Relaxed surfaces of Ba3SrGe2 (P21/m)

Miller indices refer to the conventional cell with roughly a = 8.5 Å, b = 5.3 Å, c = 10.0 Å, beta = 90.8°. A slab's termination, or an adsorbate's site, needn't be the most stable one. Unless it was free, the lattice is the bulk crystal's, which may come from another functional.

A (001) slab (12 Ba, 8 Ge and 4 Sr atoms), relaxed in r2SCAN with the first 12 atoms held:
24
Lattice="5.3447 0 0 0 8.5592 0 0 0 34.0734" pbc="T T F"
Ba 1.336 0.162 12.819
Ge 4.008 6.408 13.459
Ba 4.008 3.01 13.684
Ba 1.336 5.55 15.418
Ge 1.336 2.151 15.644
Ba 4.008 8.397 16.283
Ba 4.008 3.978 17.79
Ge 1.336 6.457 18.601
Sr 1.336 1.131 18.743
Sr 4.008 7.243 20.25
Ge 4.008 1.917 20.392
Ba 1.336 4.397 21.203
Ba 4.008 4.784 7.905
Sr 1.336 1.15 8.732
Ge 1.336 6.546 8.895
Ge 4.008 2.217 10.339
Sr 4.008 7.521 10.416
Ba 1.336 4.478 11.33
Ba 1.336 8.454 22.699
Ba 4.008 2.929 23.512
Ge 4.008 6.293 23.496
Ge 1.336 1.964 25.259
Ba 1.336 5.253 25.473
Ba 4.008 0.278 26.194

A (100) slab (12 Ba, 8 Ge and 4 Sr atoms), relaxed in r2SCAN:
24
Lattice="5.3447 0 0 0 9.8917 0 0 0 32.4333" pbc="T T F"
Ba 1.336 3.03 8.193
Ba 1.336 8.783 8.641
Ge 4.008 1.156 9.562
Ge 1.336 5.861 10.025
Sr 4.008 4.372 10.693
Ba 4.008 8.228 11.678
Ba 1.336 1.8 12.093
Sr 1.336 5.782 13.204
Ge 4.008 4.073 13.982
Ge 1.336 8.908 14.08
Ba 4.008 0.913 14.959
Ba 4.008 6.74 15.976
Ba 1.336 3.312 16.457
Ba 1.336 9.138 17.474
Ge 4.008 1.143 18.354
Ge 1.336 5.979 18.451
Sr 4.008 4.269 19.229
Ba 4.008 8.252 20.34
Ba 1.336 1.824 20.755
Sr 1.336 5.68 21.741
Ge 4.008 4.19 22.408
Ge 1.336 8.896 22.872
Ba 4.008 1.268 23.792
Ba 4.008 7.022 24.241

A (101) slab (12 Ba, 8 Ge and 4 Sr atoms), relaxed in r2SCAN:
24
Lattice="5.3447 0 0 0 13.201 0 0 0 26.5729" pbc="T T F"
Ba 4.008 5.4 7.719
Ba 4.008 9.653 8.146
Ba 1.336 0.07 8.352
Ge 1.336 3.219 8.48
Ge 1.336 7.969 9.042
Sr 4.008 2.403 9.938
Ge 4.008 12.49 10.656
Sr 1.336 5.253 10.77
Ba 1.336 10.511 11.234
Ba 4.008 7.731 11.871
Ba 1.336 1.513 12.49
Ge 4.008 4.399 12.514
Ge 1.336 8.802 14.059
Ba 4.008 11.688 14.083
Ba 1.336 5.47 14.702
Ba 4.008 2.69 15.339
Sr 4.008 7.948 15.803
Ge 1.336 0.711 15.917
Sr 1.336 10.798 16.635
Ge 4.008 5.232 17.531
Ge 4.008 9.982 18.093
Ba 4.008 13.131 18.221
Ba 1.336 3.548 18.427
Ba 1.336 7.801 18.853

A (011) slab (18 Ba, 12 Ge and 6 Sr atoms), relaxed in r2SCAN:
36
Lattice="8.5592 0 0 -0.1845 11.2418 0 0 0 29.2019" pbc="T T F"
Ba 0.717 0.229 8.231
Ba 3.508 5.908 8.242
Ba 5.775 2.777 8.963
Sr 7.058 8.283 9.137
Ge 2.388 2.904 9.433
Ge 1.688 8.401 9.427
Ba 3.284 11.112 10.481
Ge 6.579 11.159 10.462
Sr 0.748 5.529 10.553
Ge 6.125 5.616 10.603
Ba 0.09 2.128 12.04
Ba 4.105 7.729 12.08
Ba 3.95 3.545 12.52
Ba 0.052 9.136 12.543
Ba 5.65 0.17 13.745
Sr 7.149 5.666 13.735
Ge 1.779 5.77 13.784
Ge 2.318 0.298 13.924
Ge 6.057 8.403 15.278
Ge 6.595 2.931 15.418
Sr 1.226 3.035 15.467
Ba 2.725 8.531 15.457
Ba 4.425 5.155 16.682
Ba 8.138 10.806 16.659
Ba 4.27 0.972 17.122
Ba 8.285 6.573 17.162
Ge 2.25 3.084 18.599
Sr 7.627 3.172 18.649
Ge 1.611 8.783 18.74
Ba 4.906 8.831 18.721
Ge 6.687 0.3 19.775
Ge 5.987 5.797 19.769
Sr 1.317 0.418 20.065
Ba 2.6 5.924 20.239
Ba 4.866 2.793 20.96
Ba 7.658 8.472 20.971
